Relaxed surfaces of VMn2Co3Ge3 (Pnma)

Miller indices refer to the conventional cell with roughly a = 6.0 Å, b = 11.3 Å, c = 6.9 Å. A slab's termination, or an adsorbate's site, needn't be the most stable one. Unless it was free, the lattice is the bulk crystal's, which may come from another functional.

A (100) slab (24 Co, 24 Ge, 16 Mn and 8 V atoms, net moment 76.8 μB), relaxed in r2SCAN:
72
Lattice="6.8661 0 0 0 11.6273 0 0 0 26.198" pbc="T T F"
V 1.612 2.907 7.709
Mn 1.637 6.773 7.74
Mn 1.637 10.668 7.74
Ge 0.291 0.946 8.478
Ge 3.963 2.907 8.483
Ge 0.291 4.868 8.478
Ge 3.962 6.795 8.498
Ge 0.37 8.72 8.483
Ge 3.962 10.646 8.498
Co 2.683 0.953 9.16
Co 6.188 2.907 9.205
Co 2.683 4.861 9.16
Co 6.136 6.848 9.166
Co 2.761 8.72 9.195
Co 6.136 10.593 9.166
Mn 5.12 0.956 10.131
V 1.439 2.907 10.133
Mn 5.12 4.858 10.131
V 5.088 8.72 10.062
Mn 1.348 6.755 10.417
Mn 1.348 10.686 10.417
Co 3.864 2.907 10.911
Co 3.778 6.771 10.937
Co 3.778 10.67 10.937
Ge 2.627 1.009 11.532
Ge 2.627 4.805 11.532
Ge 2.644 8.72 11.541
Ge 6.135 2.907 11.65
Ge 6.017 6.783 11.661
Ge 6.017 10.658 11.661
Co 0.402 0.94 12.239
Co 0.402 4.874 12.239
Co 0.368 8.72 12.228
Mn 4.791 0.963 13.008
Mn 4.791 4.85 13.008
V 4.814 8.72 13.017
V 2.052 2.907 13.181
Mn 2.075 6.777 13.19
Mn 2.075 10.664 13.19
Co 6.498 2.907 13.97
Co 6.464 6.753 13.959
Co 6.464 10.688 13.959
Ge 0.849 0.969 14.537
Ge 0.849 4.844 14.537
Ge 0.731 8.72 14.548
Ge 4.222 2.907 14.657
Ge 4.239 6.822 14.666
Ge 4.239 10.619 14.666
Co 3.088 0.958 15.261
Co 3.088 4.856 15.261
Co 3.002 8.72 15.287
Mn 5.518 0.941 15.781
Mn 5.518 4.872 15.781
V 1.778 2.907 16.136
Mn 1.746 6.769 16.067
V 5.427 8.72 16.065
Mn 1.746 10.672 16.067
Co 0.73 1.035 17.032
Co 4.105 2.907 17.003
Co 0.73 4.779 17.032
Co 4.183 6.766 17.038
Co 0.678 8.72 16.993
Co 4.183 10.675 17.038
Ge 2.904 0.982 17.7
Ge 6.496 2.907 17.715
Ge 2.904 4.832 17.7
Ge 6.575 6.759 17.72
Ge 2.903 8.72 17.715
Ge 6.575 10.682 17.72
Mn 5.23 0.959 18.458
Mn 5.23 4.855 18.458
V 5.254 8.72 18.489

A (110) slab (24 Co, 24 Ge, 16 Mn and 8 V atoms, net moment 87.7 μB), relaxed in r2SCAN with the first 28 atoms held:
72
Lattice="6.8661 0 0 0 13.0198 0 0 0 25.7624" pbc="T T F"
Mn 2.065 7.352 10.781
Ge 0.804 5.013 11.044
Ge 6.062 11.437 11.215
Co 6.48 6.929 11.521
V 4.865 9.124 11.538
V 1.432 2.578 11.608
Co 3.047 4.773 11.626
Ge 2.629 0.264 11.932
Ge 4.237 6.689 12.102
Co 3.869 2.164 12.431
Mn 5.498 4.35 12.365
Mn 2.065 10.786 12.512
Co 0.386 12.96 12.471
Ge 0.701 8.48 12.815
Ge 6.166 1.904 12.947
Co 2.997 8.22 13.332
Co 6.48 10.443 13.292
Mn 4.801 12.618 13.251
Mn 1.368 6.034 13.397
Ge 2.629 3.695 13.66
Ge 4.237 10.119 13.831
Co 3.819 5.611 14.137
V 2.001 1.26 14.224
Co 0.386 3.455 14.241
V 5.434 7.806 14.154
Ge 0.804 11.966 14.548
Ge 6.062 5.371 14.718
Mn 4.801 3.032 14.981
Mn 1.664 0.029 7.628
Ge 0.473 10.766 7.792
Mn 1.4 8.473 8.238
Co 2.828 10.741 8.177
Ge 4.042 12.801 8.291
Ge 2.635 6.17 8.4
Co 3.756 8.172 8.869
Co 6.185 12.395 8.938
Co 0.381 5.968 8.969
V 5.079 10.289 9.005
V 1.891 3.782 9.133
Ge 0.529 1.551 9.208
Ge 6.014 7.881 9.378
Co 2.836 1.198 9.769
Mn 4.803 5.589 9.838
Co 6.363 3.467 9.984
Mn 1.456 12.053 10.089
Ge 4.051 3.156 10.23
Ge 2.728 9.736 10.26
Co 3.883 11.793 10.509
Co 0.392 9.533 10.554
Mn 5.313 0.953 10.69
Mn 1.553 9.431 15.073
Co 6.474 0.851 15.208
Co 2.984 11.611 15.253
Ge 4.138 0.648 15.503
Ge 2.815 7.227 15.533
Mn 5.41 11.351 15.674
Co 0.503 6.917 15.778
Mn 2.063 4.795 15.925
Co 4.03 9.186 15.994
Ge 0.853 2.503 16.384
V 4.975 6.602 16.63
Ge 6.337 8.832 16.554
V 1.787 0.095 16.758
Co 6.485 4.416 16.793
Co 0.681 11.009 16.824
Co 3.11 2.211 16.893
Ge 4.231 4.214 17.362
Mn 5.466 1.911 17.524
Ge 2.824 10.602 17.472
Co 4.038 12.662 17.585
Ge 6.393 12.638 17.971
Mn 5.203 10.354 18.134

A (011) slab (24 Co, 24 Ge, 16 Mn and 8 V atoms, net moment 91.4 μB), relaxed in r2SCAN:
72
Lattice="5.8584 0 0 0 13.5032 0 0 0 25.029" pbc="T T F"
Ge 1.438 0.341 7.398
Mn 2.909 4.858 7.45
Ge 1.491 7.093 7.398
Mn 0.021 11.609 7.45
Co 0.926 2.59 7.486
Co 2.004 9.342 7.486
Ge 4.44 2.818 7.6
Ge 4.347 9.57 7.6
Co 4.903 0.484 7.683
Co 3.884 7.235 7.683
Mn 5.748 5.074 8.032
Mn 3.039 11.825 8.032
V 2.895 1.469 9.245
V 0.034 8.221 9.245
Ge 1.588 3.737 9.443
Co 1.963 6.015 9.421
Ge 1.342 10.489 9.443
Co 0.967 12.766 9.421
V 5.797 1.793 9.69
Co 3.904 3.972 9.67
V 2.99 8.544 9.69
Co 4.884 10.724 9.67
Ge 4.266 6.266 9.784
Ge 4.521 13.018 9.784
Ge 1.556 0.465 11.311
Mn 0.085 4.865 11.256
Ge 1.373 7.216 11.311
Mn 2.844 11.617 11.256
Co 2.025 2.715 11.443
Co 0.904 9.467 11.443
Ge 4.357 2.851 11.63
Ge 4.43 9.602 11.63
Co 3.873 0.607 11.708
Co 4.914 7.359 11.708
Mn 3.017 5.195 11.837
Mn 5.771 11.947 11.837
Mn 0.088 1.556 13.192
Mn 2.842 8.308 13.192
Co 0.944 6.144 13.321
Co 1.985 12.896 13.321
Ge 1.428 3.901 13.399
Ge 1.501 10.653 13.399
Co 4.954 4.037 13.586
Co 3.833 10.788 13.586
Ge 4.485 6.287 13.718
Ge 4.302 13.038 13.718
Mn 3.015 1.886 13.773
Mn 5.773 8.638 13.773
Ge 1.337 0.485 15.245
Ge 1.592 7.237 15.245
V 2.868 4.959 15.339
V 0.061 11.71 15.339
Co 0.974 2.779 15.359
Co 1.955 9.531 15.359
Co 4.892 0.737 15.608
Ge 4.517 3.015 15.586
Co 3.896 7.488 15.608
Ge 4.271 9.766 15.586
V 5.824 5.282 15.784
V 2.964 12.034 15.784
Mn 2.819 1.678 16.997
Mn 0.11 8.43 16.997
Co 1.974 6.268 17.346
Co 0.955 13.02 17.346
Ge 1.511 3.933 17.429
Ge 1.418 10.685 17.429
Co 3.855 4.161 17.543
Co 4.933 10.913 17.543
Mn 5.838 1.894 17.579
Ge 4.367 6.41 17.631
Mn 2.95 8.645 17.579
Ge 4.42 13.162 17.631

A (010) slab (12 Co, 12 Ge, 8 Mn and 4 V atoms, net moment 46 μB), relaxed in r2SCAN:
36
Lattice="5.8584 0 0 0 6.8661 0 0 0 24.3092" pbc="T T F"
Ge 4.239 0.577 7.165
Ge 1.31 2.856 7.165
Co 1.844 0.521 7.335
Co 4.774 2.912 7.335
Mn 2.872 4.949 7.414
Mn 5.801 5.351 7.414
V 5.858 1.49 9.129
V 2.929 1.943 9.129
Co 0.897 3.884 9.244
Co 3.826 6.415 9.244
Ge 4.4 4.097 9.296
Ge 1.471 6.202 9.296
Ge 4.299 0.803 11.125
Ge 1.37 2.63 11.125
Co 1.983 0.396 11.245
Co 4.912 3.037 11.245
Mn 2.833 4.822 11.212
Mn 5.762 5.477 11.212
Mn 0.096 1.389 13.097
Mn 3.026 2.044 13.097
Co 0.946 3.829 13.064
Co 3.876 6.471 13.064
Ge 4.488 4.236 13.185
Ge 1.559 6.063 13.185
Ge 4.387 0.664 15.014
Ge 1.458 2.769 15.014
Co 2.033 0.451 15.065
Co 4.962 2.982 15.065
V 2.93 4.923 15.18
V 0.001 5.376 15.18
Mn 0.058 1.515 16.896
Mn 2.987 1.918 16.896
Co 1.085 3.954 16.974
Co 4.014 6.346 16.974
Ge 4.549 4.01 17.144
Ge 1.62 6.289 17.144
